Relaxed point defects in PbMg15Te16 (I-43m)

Each is one defect in a periodic cell, named by the atoms that it adds and removes. Nearby atoms may have rearranged, and its site needn't be the most stable one. Unless it was free, the lattice is the bulk crystal's, which may come from another functional.

One interstitial H atom (HMg30Pb2Te32, charge +1), loosely relaxed in r2SCAN:
65
Lattice="0 0 -13.0275 0 13.0275 0 13.0275 0 0" pbc="T T T"
Pb 0.157 0.151 -12.9
Te 8.148 1.589 -11.463
Te 11.426 4.857 -11.46
Te 1.59 8.145 -11.464
Te 4.856 11.427 -11.459
Te 4.991 4.987 -11.392
Te 8.175 8.176 -11.397
Te 11.323 11.32 -11.428
Te 2.089 2.09 -10.949
H 3.066 3.073 -9.996
Mg 6.569 3.227 -9.83
Mg 9.841 6.526 -9.849
Mg 3.226 6.566 -9.83
Mg 0 9.742 -9.801
Mg 6.524 9.842 -9.849
Mg 9.744 13.024 -9.802
Mg 12.93 3.448 -9.591
Mg 3.449 12.935 -9.592
Te 8.375 4.721 -8.326
Te 4.721 8.372 -8.328
Te 11.419 1.582 -8.187
Te 11.412 8.14 -8.166
Te 1.584 11.42 -8.189
Te 8.141 11.409 -8.166
Te 4.995 1.664 -8.06
Te 1.662 4.993 -8.061
Pb 6.471 6.47 -6.581
Mg 9.785 9.783 -6.569
Mg 3.226 3.227 -6.486
Mg 9.833 3.193 -6.518
Mg 13.021 6.577 -6.469
Mg 3.194 9.833 -6.521
Mg 6.578 13.021 -6.47
Mg 13.012 13.01 -6.537
Te 1.59 1.589 -4.912
Te 8.165 1.647 -4.869
Te 11.412 4.876 -4.908
Te 1.648 8.165 -4.87
Te 4.878 11.408 -4.91
Te 11.393 11.392 -4.93
Te 8.256 8.253 -4.796
Te 4.725 4.725 -4.68
Mg 3.248 0.002 -3.307
Mg 0.004 3.246 -3.305
Mg 9.785 6.474 -3.267
Mg 12.955 9.725 -3.319
Mg 6.477 9.783 -3.267
Mg 9.728 12.954 -3.317
Mg 6.52 3.201 -3.201
Mg 3.202 6.52 -3.202
Te 11.324 1.621 -1.73
Te 11.394 8.111 -1.655
Te 1.625 11.319 -1.732
Te 8.113 11.392 -1.654
Te 4.854 1.583 -1.621
Te 1.585 4.853 -1.621
Te 8.142 4.883 -1.635
Te 4.884 8.142 -1.635
Mg 3.443 3.441 -0.108
Mg 9.732 9.73 -0.095
Mg 9.75 3.249 -0.023
Mg 13.015 6.51 -0.034
Mg 6.585 6.584 -0.026
Mg 3.25 9.749 -0.022
Mg 6.512 13.014 -0.033

One interstitial H atom (HMg30Pb2Te32, charge -1), relaxed in r2SCAN:
65
Lattice="0 0 -13.0275 0 13.0275 0 13.0275 0 0" pbc="T T T"
Mg 3.278 3.317 -12.999
Mg 12.995 6.544 -13.025
Pb 12.672 0.265 -12.761
Mg 10.021 2.911 -12.692
H 11.114 1.441 -11.577
Te 7.91 1.611 -11.417
Te 11.443 4.939 -11.357
Te 4.871 4.956 -11.371
Te 8.054 8.131 -11.363
Te 1.597 8.158 -11.417
Te 4.822 11.418 -11.398
Te 1.795 1.852 -11.171
Te 11.188 11.075 -11.176
Mg 10.038 0.352 -10.133
Mg 6.433 3.26 -9.768
Mg 3.215 6.571 -9.786
Mg 9.788 6.56 -9.806
Mg 6.574 9.935 -9.769
Mg 3.28 0.024 -9.708
Mg 0.001 3.358 -9.667
Mg 0.014 9.694 -9.683
Te 8.314 4.723 -8.303
Te 4.731 8.401 -8.297
Te 8.23 11.561 -8.212
Te 4.871 1.656 -8.072
Te 11.444 1.669 -8.083
Te 1.669 4.975 -8.051
Te 11.364 8.126 -8.078
Te 1.585 11.438 -8.127
Mg 9.743 9.876 -6.566
Mg 12.999 0 -6.478
Mg 3.214 3.241 -6.457
Mg 9.788 3.223 -6.462
Pb 6.465 6.506 -6.522
Mg 13.016 6.558 -6.469
Mg 3.204 9.849 -6.475
Mg 6.536 13.012 -6.549
Te 1.597 1.611 -4.865
Te 8.053 1.665 -4.894
Te 11.365 4.952 -4.898
Te 1.628 8.171 -4.856
Te 4.897 11.425 -4.883
Te 11.385 11.404 -4.869
Te 8.269 8.285 -4.746
Te 4.729 4.731 -4.627
Mg 0.013 3.345 -3.33
Mg 9.677 13.024 -3.338
Mg 9.742 6.467 -3.153
Mg 3.202 6.551 -3.177
Mg 0.003 9.802 -3.222
Mg 6.49 9.807 -3.223
Mg 3.231 13.008 -3.243
Mg 6.567 3.257 -3.093
Te 11.186 1.848 -1.953
Te 4.82 1.627 -1.605
Te 1.586 4.898 -1.587
Te 4.898 8.145 -1.605
Te 11.384 8.157 -1.62
Te 1.655 11.38 -1.646
Te 8.124 11.423 -1.603
Te 8.227 4.818 -1.473
Mg 6.533 6.481 -0.015
Mg 9.678 9.69 0
Mg 3.231 9.782 -0.017
Mg 6.406 12.994 -0.031

One interstitial H atom (HMg30Pb2Te32, atomic moments summing to 0.6 μB), loosely relaxed in r2SCAN:
65
Lattice="0 0 -13.0275 0 13.0275 0 13.0275 0 0" pbc="T T T"
Mg 9.707 3.316 -12.953
Mg 6.47 6.472 -12.986
Mg 13.009 6.559 -12.999
Mg 3.314 9.709 -12.953
Mg 9.782 9.785 -12.966
Mg 6.554 13.012 -12.999
Te 4.78 4.782 -11.524
Te 8.155 1.601 -11.388
Te 11.431 4.888 -11.393
Te 8.123 8.124 -11.392
Te 1.598 8.158 -11.388
Te 4.885 11.433 -11.392
Te 11.409 11.411 -11.4
Te 1.806 1.808 -11.012
Mg 6.451 3.239 -9.872
Mg 3.236 6.453 -9.873
Mg 9.806 6.539 -9.799
Mg 6.537 9.807 -9.799
Mg 12.989 9.804 -9.782
Mg 9.802 12.992 -9.783
Mg 12.957 3.35 -9.614
Mg 3.347 12.959 -9.614
Te 8.292 4.715 -8.336
Te 4.713 8.294 -8.336
Te 11.399 1.593 -8.115
Te 4.934 1.657 -8.081
Te 1.655 4.935 -8.081
Te 11.396 8.159 -8.137
Te 1.592 11.401 -8.115
Te 8.158 11.399 -8.137
Mg 0.004 0.006 -6.497
Mg 3.218 3.22 -6.482
Mg 9.802 3.23 -6.515
Pb 6.501 6.504 -6.519
Mg 13.023 6.556 -6.501
Mg 3.227 9.802 -6.515
Mg 9.811 9.813 -6.514
Mg 6.554 13.025 -6.502
Te 1.605 1.606 -4.862
Te 8.152 1.646 -4.88
Te 11.384 4.919 -4.914
Te 1.644 8.153 -4.879
Te 4.917 11.385 -4.915
Te 11.42 11.422 -4.865
Te 4.721 4.723 -4.663
Te 8.297 8.299 -4.726
Mg 3.323 0.032 -3.286
Mg 0.032 3.325 -3.285
Mg 12.982 9.722 -3.279
Mg 9.72 12.985 -3.279
Mg 6.553 3.228 -3.191
Mg 9.816 6.517 -3.204
Mg 3.227 6.555 -3.19
Mg 6.515 9.819 -3.205
Te 11.221 1.814 -1.771
Te 1.811 11.223 -1.771
Te 4.97 1.557 -1.629
Te 8.141 4.915 -1.607
Te 1.554 4.975 -1.628
Te 4.913 8.145 -1.607
Te 11.397 8.165 -1.586
Te 8.161 11.401 -1.586
H 1.709 1.712 -1.248
Pb 0.444 0.445 -0.297
Mg 3 3.003 -0.262
